Relaxed structures from a DFT study of these cases:
- C on O's site with added H near the interface of amorphous SiO2 on amorphous InGaZnO4 (model 2)
- C on O's site near the interface of amorphous SiO2 on amorphous InGaZnO4 (model 2)

They can include metastable forms and reference structures, such as a clean host or a free molecule. Learned potentials proposed many of the starting structures, and made any amorphous part.

A periodic cell (CGa20In20O149Si35Zn20, charge +1, net moment 1 μB), relaxed in HSE06:
245
Lattice="11 0 0 0 11 0 0 0 26.7144" pbc="T T T"
O 6.958 1.41 0.138
In 8.367 5.707 0.08
O 3.518 9.028 0.124
In 10.997 9.02 0.057
Zn 9.015 1.127 0.206
Zn 10.721 3.489 0.613
O 7.221 3.903 0.551
O 6.722 6.868 0.752
Zn 5.874 0.096 0.907
O 6.799 9.427 0.918
O 9.747 10.525 0.98
Ga 2.552 10.496 1.098
Zn 2.685 7.539 1.222
O 9.778 7.817 1.316
Zn 2.356 2.547 1.73
O 3.989 6.244 1.74
O 9.522 2.37 1.763
O 1.474 9.148 1.82
O 4.242 10.985 1.792
O 1.007 4.052 2.023
O 9.076 5.312 2.069
O 1.649 0.83 2.151
In 8.513 9.199 2.244
Zn 10.744 6.531 2.325
Zn 10.573 0.714 2.416
In 7.917 3.413 2.579
In 5.759 6.642 2.609
O 3.49 3.305 3.038
O 1.516 6.811 2.969
In 2.874 5.244 3.208
O 6.628 1.998 3.376
O 7.489 7.622 3.465
Ga 4.584 10.235 3.466
O 8.954 10.761 3.532
Ga 1.666 8.572 3.635
O 6.784 5.061 3.66
In 0.102 3.574 3.809
Ga 8.525 5.969 3.802
O 3.559 8.732 3.754
O 6.374 10.158 3.797
Zn 4.837 2.372 4.022
Zn 1.939 0.785 4.235
O 0.18 1.604 4.231
Ga 7.394 0.635 4.38
O 9.178 4.027 4.357
O 10.093 6.707 4.405
O 3.885 0.597 4.492
O 4.471 6.237 4.462
O 0.964 9.971 4.642
Zn 10.118 0.056 5.131
O 1.561 4.624 5.088
Zn 6.919 8.662 5.141
Ga 5.785 5.139 5.344
Ga 3.745 7.693 5.484
O 8.636 1.29 5.62
O 4.623 3.633 5.618
O 1.815 7.753 5.588
O 5.049 8.984 6.008
Ga 2.806 3.584 6.097
In 0.289 6.32 6.069
O 6.173 0.957 6.243
O 6.685 6.735 6.187
O 8.338 9.537 6.162
O 2.395 1.777 6.264
In 9.023 3.191 6.34
O 7.101 4.237 6.42
In 4.33 0.051 6.507
Ga 1.149 9.45 6.495
O 0.008 10.921 6.918
O 9.618 5.256 7.003
O 3.96 6.674 7.096
Zn 6.148 2.698 7.219
Zn 7.845 0.352 7.254
O 10.875 2.937 7.319
Ga 7.827 5.798 7.317
O 2.734 9.9 7.306
Ga 0.914 1.438 7.367
Zn 5.566 7.719 7.524
O 10.959 8.338 7.568
Ga 9.151 8.866 7.619
O 2.79 4.069 7.861
O 8.041 2.239 8.098
O 1.064 6.09 8.244
Ga 2.945 5.873 8.363
O 8.499 7.32 8.361
Zn 10.967 4.474 8.452
O 4.485 0.629 8.601
Zn 3.342 2.457 8.834
O 8.378 10.106 8.823
O 1.683 1.361 9.044
O 5.429 3.147 8.959
O 7.119 5.407 9.064
O 5.452 8.718 9.09
In 3.61 9.738 9.197
Ga 0.652 7.75 9.338
Ga 8.639 2.686 9.748
O 2.54 7.836 9.652
O 9.488 4.404 9.948
Ga 5.614 4.726 9.881
O 4.017 5.701 9.898
Ga 8.691 6.187 9.861
O 10.026 1.552 10.111
Zn 9.773 10.652 10.105
In 5.402 1.463 10.348
In 7.032 9.1 10.305
O 0.241 9.386 10.299
Ga 0.765 2.004 10.467
O 10.486 6.802 10.569
O 1.216 3.811 10.689
O 3.734 2.607 10.801
O 7.407 2.188 11.067
O 7.9 7.276 11.145
O 3.425 10.516 11.091
Ga 3.575 7.142 11.195
O 6.05 10.723 11.305
Zn 10.827 4.931 11.437
Ga 2.885 3.974 11.577
O 8.654 9.859 11.609
O 5.867 4.823 11.716
In 1.533 10.071 11.769
O 5.201 7.923 11.926
O 0.919 1.094 12.048
O 2.845 5.731 12.276
In 9.611 8.082 12.282
O 2.618 8.269 12.408
In 7.525 0.452 12.555
Zn 7.046 3.513 12.555
In 6.647 6.521 12.698
In 4.364 9.733 12.812
O 8.249 4.943 13.1
O 10.591 3.702 13.156
O 2.8 3.41 13.35
O 10.553 6.229 13.272
Zn 1.387 7.079 13.367
O 0.26 8.974 13.402
O 6.19 2.063 13.453
In 1.043 2.248 13.71
O 8.111 7.729 13.811
O 2.38 10.511 13.811
O 8.931 0.793 13.921
Si 9.706 4.892 13.856
O 5.708 10.69 14.132
In 3.521 5.093 14.248
O 5.348 6.192 14.421
Si 1.105 9.858 14.538
Si 5.678 1.214 14.738
O 0.114 0.028 15.044
O 2.204 6.483 15.13
Si 9.488 0.057 15.214
O 4.196 1.589 15.263
Si 8.189 8.142 15.379
O 8.87 9.589 15.474
O 1.627 2.511 15.589
O 8.602 3.408 15.626
O 4.089 8.205 15.601
C 9.37 4.548 15.672
Si 5.344 7.182 15.742
O 1.5 8.91 15.775
O 6.658 8.066 15.911
O 6.721 1.538 15.956
Si 3.121 2.438 16.104
Si 2.585 7.767 16.08
O 3.818 4.005 16.18
O 9.043 7.148 16.311
O 9.219 0.96 16.521
Si 8.114 2.121 16.543
O 5.08 6.171 16.968
Si 9.245 5.75 17.112
Si 4.582 4.726 17.476
O 3.044 1.942 17.617
O 2.629 7.515 17.649
O 5.811 3.833 17.947
O 7.961 5.274 17.986
O 8.038 2.611 18.069
O 10.42 6.041 18.187
O 0.687 0.76 18.418
Si 7.292 3.933 18.6
O 3.565 4.869 18.688
Si 1.952 1.751 18.782
Si 2.53 7.902 19.218
O 1.348 3.165 19.269
O 9.839 9.748 19.269
O 2.944 9.433 19.479
Si 10.816 0.028 19.586
Si 10.787 6.498 19.708
O 1.044 7.502 19.665
O 2.866 1.06 19.925
O 3.537 7.031 20.11
O 7.31 3.915 20.196
Si 3.726 5.443 20.207
O 9.881 1.108 20.367
O 9.647 7.398 20.44
O 0.101 5.129 20.528
Si 2.531 10.603 20.529
Si 9.259 8.962 20.611
O 0.936 10.51 20.646
Si 1.212 3.954 20.677
O 5.19 5.251 20.777
O 7.67 9.027 20.966
O 2.609 4.68 21.07
Si 6.425 4.472 21.432
Si 9.363 0.559 21.809
O 0.932 2.82 21.788
O 9.793 9.949 21.838
O 7.745 0.511 21.906
O 3.185 10.512 21.971
Si 7.221 9.986 22.227
O 5.825 3.242 22.275
O 7.276 5.497 22.3
O 5.631 9.855 22.306
O 10.012 1.471 22.964
Si 4.392 10.592 23.015
Si 0.426 2.232 23.195
O 4.876 1.075 23.414
O 9.58 4.976 23.418
O 8.805 7.39 23.384
Si 8.231 5.879 23.541
Si 5.285 2.608 23.635
O 7.821 9.706 23.715
O 1.368 1.203 24.037
O 3.929 3.335 24.196
O 0.431 3.459 24.225
O 0.92 5.977 24.293
Si 8.859 8.654 24.392
O 3.885 9.867 24.353
Si 10.748 4.875 24.502
O 6.438 2.813 24.764
O 3.209 7.314 24.797
O 10.293 9.162 24.848
O 7.523 5.63 24.938
Si 2.045 6.35 25.392
Si 3.997 8.622 25.358
O 5.576 8.283 25.467
Si 1.202 1.251 25.661
Si 3.449 3.506 25.723
O 8.16 8.165 25.8
O 2.75 4.944 25.924
O 10.21 4.886 26.051
O 10.787 1.812 26.197
O 2.368 2.352 26.263
O 1.536 10.796 26.269
Si 6.345 2.873 26.382
O 1.309 7.13 26.6
Si 6.74 8.206 26.551
O 4.742 3.154 26.681

A periodic cell (CGa20In20O149Si35Zn20, net moment 2 μB), relaxed in HSE06:
245
Lattice="11 0 0 0 11 0 0 0 26.7144" pbc="T T T"
O 6.947 1.41 0.129
In 8.334 5.697 0.053
In 0 9.04 0.092
O 3.537 9.075 0.135
Zn 9.008 1.148 0.208
O 7.219 3.902 0.535
Zn 10.696 3.518 0.625
O 6.705 6.872 0.736
Zn 5.878 0.108 0.949
O 6.818 9.445 0.917
O 9.745 10.556 0.985
Ga 2.544 10.543 1.111
Zn 2.688 7.587 1.24
O 9.782 7.864 1.363
O 9.489 2.396 1.749
Zn 2.326 2.584 1.734
O 3.976 6.267 1.714
O 4.23 0.034 1.804
O 1.467 9.189 1.815
O 0.972 4.083 2.035
O 9.045 5.332 2.057
O 1.63 0.868 2.159
Zn 10.719 6.532 2.338
In 8.509 9.236 2.275
Zn 10.551 0.754 2.43
In 7.892 3.426 2.594
In 5.738 6.657 2.599
O 1.501 6.842 2.94
O 3.504 3.355 2.978
In 2.855 5.276 3.203
O 6.595 2.02 3.386
O 7.466 7.641 3.454
Ga 4.553 10.27 3.479
O 8.918 10.819 3.537
O 6.755 5.072 3.643
Ga 1.63 8.595 3.638
O 3.528 8.766 3.729
In 0.08 3.627 3.84
Ga 8.492 5.983 3.803
O 6.348 10.194 3.774
Zn 4.795 2.405 4.018
O 0.144 1.649 4.223
Zn 1.903 0.83 4.269
Ga 7.347 0.669 4.426
O 9.145 4.055 4.373
O 4.441 6.269 4.423
O 10.073 6.696 4.406
O 3.853 0.628 4.509
O 0.912 10.013 4.614
Zn 10.079 0.107 5.138
O 1.54 4.661 5.082
Zn 6.877 8.683 5.117
Ga 5.732 5.146 5.326
Ga 3.707 7.722 5.46
O 1.778 7.786 5.542
O 8.612 1.34 5.642
O 4.559 3.666 5.588
O 5.024 9.008 5.976
Ga 2.764 3.635 6.13
In 0.238 6.355 6.108
O 6.633 6.718 6.136
O 8.297 9.562 6.111
O 6.162 0.957 6.243
O 2.333 1.83 6.255
In 9.005 3.24 6.384
O 7.04 4.218 6.4
In 4.309 0.055 6.516
Ga 1.084 9.489 6.461
O 10.987 10.979 6.911
O 3.941 6.69 7.036
O 9.54 5.307 7.082
Zn 7.852 0.377 7.283
Zn 6.149 2.683 7.261
Ga 7.729 5.784 7.319
O 2.688 9.884 7.26
Ga 0.875 1.5 7.39
O 10.853 3.017 7.369
O 10.858 8.33 7.439
Zn 5.547 7.731 7.494
Ga 9.038 8.83 7.583
O 2.793 4.126 7.886
O 8.038 2.266 8.12
O 1.037 6.1 8.161
O 8.208 7.383 8.347
Ga 2.937 5.96 8.361
O 4.406 0.597 8.584
Zn 10.933 4.52 8.594
O 8.356 10.106 8.791
Zn 3.313 2.516 8.867
O 5.381 3.063 8.986
O 1.64 1.458 9.061
O 7.157 5.257 9.06
O 5.409 8.718 9.063
Ga 0.63 7.809 9.225
In 3.537 9.688 9.162
O 2.54 7.737 9.549
Ga 8.594 2.679 9.798
O 4.128 5.748 9.808
Ga 8.682 6.173 9.817
Ga 5.619 4.648 9.896
O 0.468 9.556 10.04
Zn 9.804 10.559 10.039
O 9.475 4.376 10.1
O 9.949 1.496 10.175
O 10.3 7.056 10.237
In 7.018 8.947 10.297
In 5.268 1.331 10.388
Ga 0.683 1.977 10.513
O 3.697 2.622 10.842
O 1.056 3.779 10.847
O 3.463 10.538 11.045
O 7.329 2.123 11.066
Ga 3.669 7.062 11.138
O 7.85 7.12 11.183
O 6.07 10.619 11.289
O 8.693 9.711 11.531
Ga 2.746 3.89 11.664
O 5.864 4.743 11.727
In 1.549 10.076 11.728
Zn 10.583 4.663 11.855
O 5.269 7.845 11.879
O 0.928 1.067 12.076
O 2.968 5.662 12.245
In 9.625 7.919 12.259
O 2.68 8.241 12.283
In 7.597 0.385 12.421
Zn 6.856 3.358 12.615
In 4.37 9.627 12.739
O 10.757 6.277 12.829
In 6.663 6.393 12.762
Zn 1.437 7.027 13.179
O 0.279 9.034 13.286
O 2.623 3.398 13.435
O 8.079 4.668 13.405
O 6.152 1.806 13.46
O 10.327 3.349 13.463
O 8.934 0.65 13.844
O 2.409 10.468 13.785
In 0.981 2.074 13.853
O 8.159 7.506 13.867
O 5.554 10.461 14.179
In 3.45 5.075 14.266
Si 9.181 4.02 14.429
O 5.261 6.209 14.408
Si 1.108 9.832 14.467
Si 5.588 0.975 14.741
O 0.139 0.044 14.979
O 2.155 6.484 15.094
Si 9.501 10.939 15.136
O 4.143 1.528 15.235
O 8.304 2.989 15.344
O 8.976 9.441 15.34
Si 8.146 8.071 15.383
O 3.998 8.223 15.62
O 1.633 2.463 15.704
Si 5.276 7.233 15.699
O 1.408 8.893 15.737
C 9.945 5.013 15.753
O 6.571 8.152 15.781
O 6.582 1.153 16.023
Si 3.152 2.414 16.127
Si 2.496 7.757 16.058
O 3.878 3.981 16.152
Si 7.98 1.854 16.442
O 9.158 0.756 16.475
O 8.784 7.236 16.594
O 5.073 6.225 16.947
Si 9.426 5.907 17.242
Si 4.671 4.737 17.412
O 2.502 7.53 17.643
O 3.151 1.975 17.667
O 5.971 3.919 17.803
O 8.004 2.448 17.941
O 8.294 5.095 18.073
O 10.557 6.336 18.304
O 0.751 0.83 18.44
Si 7.421 3.823 18.526
O 3.687 4.807 18.661
Si 2.03 1.806 18.807
Si 2.618 7.94 19.203
O 1.429 3.222 19.299
O 9.895 9.808 19.313
O 3.024 9.481 19.44
Si 10.876 0.091 19.599
Si 10.918 6.62 19.854
O 3.734 7.062 19.949
O 1.221 7.559 19.895
O 2.921 1.103 19.966
O 7.322 3.762 20.13
Si 3.853 5.474 20.135
O 9.945 1.176 20.383
Si 2.593 10.623 20.515
O 0.174 5.185 20.577
O 9.782 7.5 20.605
O 0.998 10.539 20.639
Si 1.311 4.033 20.695
O 5.306 5.266 20.726
Si 9.343 9.051 20.681
O 2.706 4.793 21.034
O 7.75 9.103 21.014
Si 6.503 4.418 21.364
Si 9.418 0.655 21.832
O 1.054 2.909 21.826
O 9.865 10.057 21.894
O 7.801 0.583 21.956
O 3.241 10.475 21.956
O 7.404 5.423 22.213
O 5.838 3.258 22.259
O 5.697 9.906 22.348
Si 7.285 10.052 22.273
O 10.059 1.605 22.959
Si 4.423 10.615 23.019
Si 0.496 2.315 23.209
O 4.854 1.117 23.393
O 9.647 5.007 23.416
O 8.783 7.401 23.375
Si 8.267 5.864 23.503
Si 5.285 2.642 23.622
O 7.882 9.748 23.756
O 1.392 1.244 24.044
O 3.937 3.377 24.19
O 0.509 3.521 24.263
O 0.947 6.039 24.304
Si 8.88 8.642 24.409
O 3.907 9.909 24.362
Si 10.791 4.925 24.523
O 6.44 2.816 24.753
O 3.235 7.358 24.808
O 7.53 5.597 24.883
O 10.322 9.118 24.869
Si 2.071 6.398 25.406
Si 4.017 8.667 25.373
O 5.597 8.328 25.466
Si 1.206 1.291 25.668
Si 3.454 3.54 25.72
O 8.172 8.136 25.807
O 2.769 4.983 25.923
O 10.218 4.931 26.058
O 10.783 1.847 26.19
O 2.367 2.395 26.265
O 1.543 10.837 26.271
Si 6.342 2.872 26.371
O 1.327 7.168 26.609
Si 6.751 8.223 26.558
O 4.746 3.17 26.667

A periodic cell (CGa20In20O149Si35Zn20, charge -1, net moment 1 μB), relaxed in HSE06:
245
Lattice="11 0 0 0 11 0 0 0 26.7144" pbc="T T T"
O 6.942 1.407 0.105
In 8.34 5.708 0.068
In 10.996 9.032 0.086
O 3.527 9.066 0.125
Zn 9.003 1.136 0.2
O 7.217 3.905 0.521
Zn 10.689 3.51 0.627
O 6.7 6.881 0.726
O 6.817 9.456 0.91
Zn 5.889 0.128 0.982
O 9.743 10.544 0.974
Ga 2.538 10.539 1.105
Zn 2.678 7.579 1.244
O 9.766 7.838 1.331
O 9.472 2.381 1.727
O 3.972 6.262 1.707
O 4.223 0.027 1.798
Zn 2.313 2.58 1.75
O 1.456 9.184 1.803
O 0.962 4.069 2.028
O 1.62 0.861 2.145
O 9.037 5.322 2.057
In 8.509 9.222 2.274
Zn 10.539 0.753 2.43
Zn 10.705 6.532 2.353
In 7.888 3.421 2.592
In 5.729 6.663 2.6
O 3.527 3.36 2.947
O 1.497 6.841 2.929
In 2.857 5.273 3.209
O 6.588 1.999 3.357
O 7.464 7.637 3.447
Ga 4.546 10.264 3.477
O 8.917 10.814 3.527
O 6.742 5.067 3.637
Ga 1.624 8.592 3.637
O 3.522 8.76 3.715
Ga 8.482 5.973 3.811
O 6.343 10.187 3.763
In 0.083 3.638 3.857
Zn 4.794 2.401 4.008
O 0.139 1.649 4.212
Zn 1.894 0.825 4.268
Ga 7.34 0.663 4.421
O 9.13 4.053 4.369
O 4.438 6.269 4.426
O 10.066 6.7 4.397
O 3.845 0.628 4.497
O 0.904 10.013 4.609
Zn 10.075 0.107 5.136
O 1.56 4.663 5.079
Zn 6.872 8.677 5.115
Ga 5.73 5.143 5.327
Ga 3.703 7.719 5.462
O 1.778 7.79 5.536
O 8.608 1.34 5.633
O 4.564 3.653 5.584
O 5.017 9.009 5.97
Ga 2.771 3.626 6.13
In 0.24 6.349 6.105
O 6.632 6.72 6.138
O 8.293 9.56 6.108
O 6.158 0.955 6.233
O 2.334 1.819 6.256
In 9.002 3.24 6.383
O 7.034 4.22 6.408
In 4.297 0.063 6.511
Ga 1.08 9.487 6.46
O 10.982 10.979 6.912
O 3.939 6.691 7.044
O 9.533 5.307 7.094
Zn 7.846 0.375 7.275
Zn 6.141 2.68 7.263
Ga 7.722 5.785 7.327
O 2.682 9.884 7.26
Ga 0.874 1.497 7.393
O 10.852 3.014 7.372
O 10.86 8.327 7.445
Zn 5.543 7.738 7.495
Ga 9.04 8.828 7.577
O 2.8 4.115 7.888
O 8.037 2.263 8.118
O 1.043 6.101 8.178
Ga 2.94 5.947 8.365
O 8.203 7.391 8.36
O 4.404 0.599 8.583
Zn 10.928 4.525 8.587
O 8.365 10.111 8.787
Zn 3.32 2.507 8.87
O 5.388 3.055 8.998
O 1.638 1.454 9.067
O 7.155 5.26 9.074
O 5.409 8.721 9.07
Ga 0.638 7.806 9.23
In 3.533 9.689 9.162
O 2.551 7.739 9.568
Ga 8.596 2.684 9.793
O 4.121 5.734 9.821
Ga 8.686 6.175 9.822
Ga 5.618 4.641 9.905
O 0.49 9.558 10.043
Zn 9.829 10.558 10.017
O 9.476 4.378 10.11
O 9.946 1.497 10.185
O 10.305 7.061 10.251
In 7.041 8.952 10.277
In 5.259 1.313 10.399
Ga 0.681 1.983 10.515
O 3.694 2.621 10.851
O 1.057 3.78 10.866
O 3.48 10.556 11.05
O 7.339 2.128 11.072
Ga 3.667 7.07 11.136
O 7.858 7.124 11.194
O 6.09 10.607 11.311
O 8.723 9.718 11.527
Ga 2.751 3.9 11.664
O 5.856 4.739 11.743
In 1.564 10.084 11.737
Zn 10.584 4.671 11.857
O 5.268 7.83 11.889
O 0.922 1.068 12.08
O 2.957 5.675 12.251
In 9.634 7.922 12.259
O 2.691 8.258 12.299
In 7.648 0.402 12.389
Zn 6.848 3.352 12.62
In 4.404 9.633 12.723
O 10.757 6.276 12.849
In 6.665 6.394 12.763
Zn 1.436 7.041 13.176
O 0.287 9.033 13.309
O 2.635 3.408 13.443
O 8.073 4.66 13.423
O 6.172 1.785 13.467
O 10.328 3.344 13.474
In 0.997 2.078 13.849
O 2.402 10.497 13.798
O 8.925 0.651 13.873
O 8.162 7.506 13.881
O 5.527 10.448 14.22
In 3.457 5.094 14.26
Si 9.183 4.014 14.436
O 5.269 6.217 14.429
Si 1.113 9.843 14.48
Si 5.594 0.967 14.746
O 0.138 0.045 15.004
O 2.159 6.494 15.105
O 4.157 1.552 15.236
Si 9.503 10.937 15.155
O 8.313 2.99 15.368
Si 8.151 8.07 15.394
O 8.983 9.438 15.366
O 1.638 2.471 15.709
Si 5.285 7.238 15.718
O 4.007 8.226 15.655
C 9.953 5.011 15.755
O 6.581 8.156 15.807
O 1.424 8.911 15.758
O 6.583 1.151 16.037
Si 3.16 2.428 16.123
Si 2.5 7.762 16.069
O 3.88 3.995 16.161
O 9.158 0.75 16.499
Si 7.981 1.848 16.454
O 8.791 7.234 16.608
O 5.092 6.231 16.971
Si 9.432 5.901 17.242
Si 4.675 4.744 17.419
O 3.158 1.982 17.664
O 2.495 7.522 17.656
O 5.969 3.919 17.822
O 7.999 2.442 17.957
O 8.3 5.09 18.077
O 10.564 6.327 18.309
O 0.755 0.832 18.432
Si 7.423 3.822 18.532
O 3.685 4.814 18.666
Si 2.033 1.81 18.797
Si 2.613 7.939 19.211
O 1.429 3.225 19.293
O 9.9 9.805 19.303
O 3.023 9.481 19.442
Si 10.876 0.092 19.588
Si 10.918 6.618 19.856
O 1.216 7.564 19.907
O 2.921 1.105 19.959
O 3.726 7.064 19.965
O 7.331 3.769 20.138
Si 3.852 5.475 20.14
O 9.941 1.176 20.366
Si 2.592 10.629 20.512
O 0.177 5.185 20.581
O 9.777 7.499 20.599
O 0.996 10.545 20.633
Si 1.312 4.028 20.694
O 5.308 5.27 20.726
Si 9.341 9.052 20.67
O 2.708 4.785 21.038
O 7.747 9.106 20.997
Si 6.502 4.42 21.368
Si 9.411 0.658 21.816
O 1.051 2.897 21.813
O 7.794 0.586 21.93
O 9.862 10.06 21.879
O 3.239 10.482 21.951
O 5.829 3.253 22.247
O 7.394 5.424 22.224
O 5.693 9.905 22.331
Si 7.281 10.055 22.257
O 10.049 1.608 22.942
Si 4.422 10.613 23.016
Si 0.489 2.31 23.201
O 4.862 1.112 23.387
O 9.647 5.022 23.407
O 8.768 7.413 23.361
Si 8.265 5.873 23.508
Si 5.284 2.64 23.616
O 7.884 9.762 23.737
O 1.383 1.236 24.029
O 3.932 3.372 24.175
O 0.502 3.522 24.243
O 0.95 6.035 24.29
Si 8.875 8.652 24.4
O 3.903 9.902 24.35
Si 10.789 4.927 24.518
O 6.444 2.825 24.737
O 3.238 7.354 24.791
O 7.539 5.61 24.89
O 10.321 9.117 24.853
Si 2.075 6.396 25.395
Si 4.013 8.663 25.369
O 5.595 8.333 25.456
Si 1.202 1.285 25.658
Si 3.45 3.533 25.71
O 8.161 8.158 25.792
O 2.772 4.98 25.904
O 10.218 4.926 26.049
O 10.777 1.842 26.168
O 2.363 2.39 26.242
O 1.545 10.832 26.256
Si 6.345 2.874 26.359
O 4.746 3.165 26.647
O 1.329 7.168 26.591
Si 6.746 8.234 26.554

A periodic cell (CGa20HIn20O149Si35Zn20, charge -3), relaxed in r2SCAN:
246
Lattice="11 0 0 0 11 0 0 0 26.7144" pbc="T T T"
O 7.005 1.479 0.126
In 8.408 5.88 0.134
In 0.021 9.027 0.07
Zn 9.02 1.128 0.213
O 3.501 9.052 0.152
O 7.236 4.006 0.511
Zn 10.693 3.523 0.619
O 6.698 7.021 0.749
O 6.83 9.617 0.955
O 9.772 10.525 0.983
Ga 2.573 10.532 1.11
O 9.725 7.744 1.23
Zn 2.662 7.562 1.265
Zn 6.092 0.409 1.443
O 9.502 2.383 1.743
Zn 2.332 2.55 1.739
O 3.949 6.222 1.671
O 4.254 0.026 1.812
O 1.441 9.184 1.805
O 1.002 4.05 2.005
O 1.623 0.844 2.143
O 9.055 5.308 2.098
In 8.514 9.179 2.271
Zn 10.553 0.731 2.435
Zn 10.678 6.523 2.384
In 7.864 3.412 2.553
In 5.699 6.66 2.593
O 3.604 3.329 2.87
O 1.474 6.822 2.913
O 6.555 1.822 3.154
In 2.832 5.218 3.179
O 7.469 7.604 3.458
Ga 4.521 10.2 3.467
O 8.911 10.791 3.523
O 6.705 5.016 3.613
Ga 1.599 8.566 3.639
O 3.507 8.694 3.689
In 0.049 3.623 3.828
O 6.33 10.143 3.754
Ga 8.463 5.938 3.856
Zn 4.788 2.329 3.972
O 0.13 1.622 4.212
Zn 1.889 0.809 4.268
Ga 7.33 0.615 4.432
O 9.082 4.039 4.384
O 4.411 6.219 4.425
O 10.048 6.715 4.415
O 3.836 0.584 4.484
O 0.891 9.997 4.61
Zn 10.067 0.084 5.128
O 1.578 4.626 5.058
Zn 6.865 8.632 5.113
Ga 5.71 5.096 5.31
Ga 3.689 7.671 5.463
O 1.773 7.761 5.534
O 8.606 1.34 5.61
O 4.574 3.565 5.556
O 5.001 8.976 5.953
Ga 2.771 3.57 6.102
In 0.236 6.297 6.117
O 6.626 6.703 6.111
O 8.277 9.551 6.093
O 6.161 0.935 6.183
O 2.325 1.76 6.237
In 9.015 3.238 6.406
O 7.008 4.199 6.412
In 4.285 0.033 6.503
Ga 1.061 9.453 6.46
O 10.947 10.947 6.917
O 3.957 6.65 7.054
O 9.513 5.295 7.153
Zn 7.852 0.365 7.266
Zn 6.117 2.651 7.256
Ga 7.692 5.77 7.331
O 2.662 9.852 7.261
Ga 0.864 1.46 7.385
O 10.872 3.004 7.403
O 10.851 8.282 7.435
Zn 5.551 7.726 7.491
Ga 9.036 8.808 7.562
O 2.816 4.053 7.866
O 8.02 2.241 8.1
O 1.079 6.07 8.204
Ga 2.966 5.875 8.365
O 8.141 7.404 8.368
O 4.417 0.579 8.572
Zn 10.99 4.483 8.669
Zn 3.345 2.446 8.84
O 8.388 10.114 8.77
O 1.657 1.39 9.045
O 5.396 3.013 9.007
O 7.147 5.229 9.083
O 5.406 8.722 9.054
Ga 0.663 7.776 9.228
In 3.515 9.683 9.171
O 2.578 7.725 9.621
Ga 8.579 2.668 9.778
O 4.104 5.661 9.846
Ga 8.694 6.141 9.806
Ga 5.624 4.589 9.937
O 0.549 9.542 10.012
Zn 9.883 10.536 9.98
O 9.945 1.481 10.13
O 9.466 4.349 10.133
O 10.295 7.052 10.201
In 7.084 8.899 10.236
In 5.239 1.272 10.45
Ga 0.683 1.979 10.463
O 3.635 2.585 10.826
O 1.033 3.797 10.782
O 7.339 2.102 11.063
Ga 3.673 7.058 11.146
O 3.531 10.588 11.076
O 7.885 7.086 11.191
O 6.144 10.542 11.335
O 8.792 9.7 11.496
Ga 2.737 3.926 11.606
In 1.599 10.061 11.747
O 5.837 4.665 11.78
O 5.312 7.757 11.849
Zn 10.558 4.667 11.858
O 0.868 1.03 12.004
O 2.924 5.691 12.246
In 9.657 7.9 12.263
In 7.738 0.386 12.353
O 2.761 8.307 12.39
Zn 6.902 3.301 12.664
In 4.55 9.589 12.677
In 6.727 6.324 12.774
O 10.84 6.285 12.773
Zn 1.478 7.049 13.241
O 8.185 4.635 13.287
O 0.305 9.033 13.336
O 6.162 1.716 13.437
O 2.66 3.376 13.38
O 10.548 3.474 13.668
O 9.052 0.805 13.786
In 1.256 1.818 13.839
O 8.201 7.499 13.881
O 2.265 10.704 13.855
In 3.49 5.055 14.236
H 0.065 4.072 14.289
O 5.49 10.41 14.294
O 5.303 6.192 14.427
Si 1.066 9.86 14.529
Si 9.097 4.202 14.632
Si 5.588 0.948 14.756
O 0.086 0.008 15.126
Si 9.454 0.043 15.124
O 2.216 6.482 15.109
O 4.151 1.562 15.227
O 8.08 3.046 15.246
O 8.798 9.59 15.233
Si 8.186 8.107 15.391
O 4.04 8.233 15.648
O 1.672 2.464 15.702
Si 5.309 7.229 15.706
C 10.057 5.027 15.777
O 6.608 8.126 15.803
O 1.478 8.914 15.759
O 6.541 1.173 16.071
Si 2.54 7.752 16.073
Si 3.183 2.44 16.15
O 3.9 3.997 16.182
Si 7.918 1.965 16.431
O 9.112 0.882 16.45
O 8.915 7.441 16.645
O 5.078 6.25 16.979
Si 9.468 5.948 17.109
Si 4.661 4.772 17.445
O 3.177 1.996 17.694
O 2.531 7.544 17.669
O 8.018 2.592 17.917
O 5.938 3.958 17.909
O 8.223 5.293 18.046
O 10.537 6.362 18.309
O 0.757 0.849 18.435
Si 7.453 3.979 18.515
O 3.64 4.859 18.674
Si 2.027 1.84 18.807
Si 2.601 7.96 19.227
O 1.419 3.253 19.296
O 9.885 9.835 19.31
O 3.013 9.508 19.466
Si 10.867 0.12 19.59
Si 10.887 6.643 19.829
O 1.197 7.596 19.911
O 2.905 1.139 19.985
O 3.709 7.092 20.009
O 7.4 3.88 20.14
Si 3.835 5.497 20.156
O 9.935 1.215 20.364
Si 2.577 10.658 20.531
O 0.165 5.22 20.597
O 9.77 7.528 20.629
O 0.979 10.574 20.65
Si 1.291 4.06 20.697
O 5.298 5.28 20.729
Si 9.326 9.073 20.678
O 7.727 9.136 21.006
O 2.698 4.796 21.06
Si 6.524 4.465 21.368
Si 9.387 0.697 21.809
O 1.026 2.914 21.809
O 7.763 0.63 21.898
O 9.84 10.099 21.884
O 3.224 10.526 21.973
O 5.868 3.262 22.227
O 7.353 5.478 22.287
Si 7.258 10.099 22.256
O 5.671 9.919 22.353
O 10.019 1.639 22.949
Si 4.408 10.647 23.043
Si 0.47 2.332 23.202
O 4.886 1.139 23.402
O 9.645 5.095 23.42
O 8.734 7.49 23.378
Si 8.257 5.941 23.548
Si 5.323 2.672 23.612
O 7.883 9.855 23.737
O 1.373 1.251 24.016
O 3.966 3.407 24.164
O 0.482 3.547 24.241
O 0.978 6.054 24.274
Si 8.864 8.738 24.41
O 3.853 9.943 24.369
Si 10.795 4.966 24.524
O 6.49 2.874 24.725
O 3.275 7.37 24.801
O 10.335 9.168 24.83
O 7.572 5.699 24.956
Si 2.1 6.409 25.389
Si 4.011 8.705 25.391
O 5.605 8.451 25.468
Si 1.219 1.285 25.654
Si 3.479 3.544 25.707
O 8.147 8.306 25.815
O 2.781 4.986 25.896
O 10.243 4.963 26.061
O 10.791 1.842 26.17
O 2.392 2.387 26.216
O 1.567 10.831 26.249
Si 6.397 2.934 26.356
O 4.784 3.193 26.634
O 1.334 7.179 26.577
Si 6.736 8.399 26.599
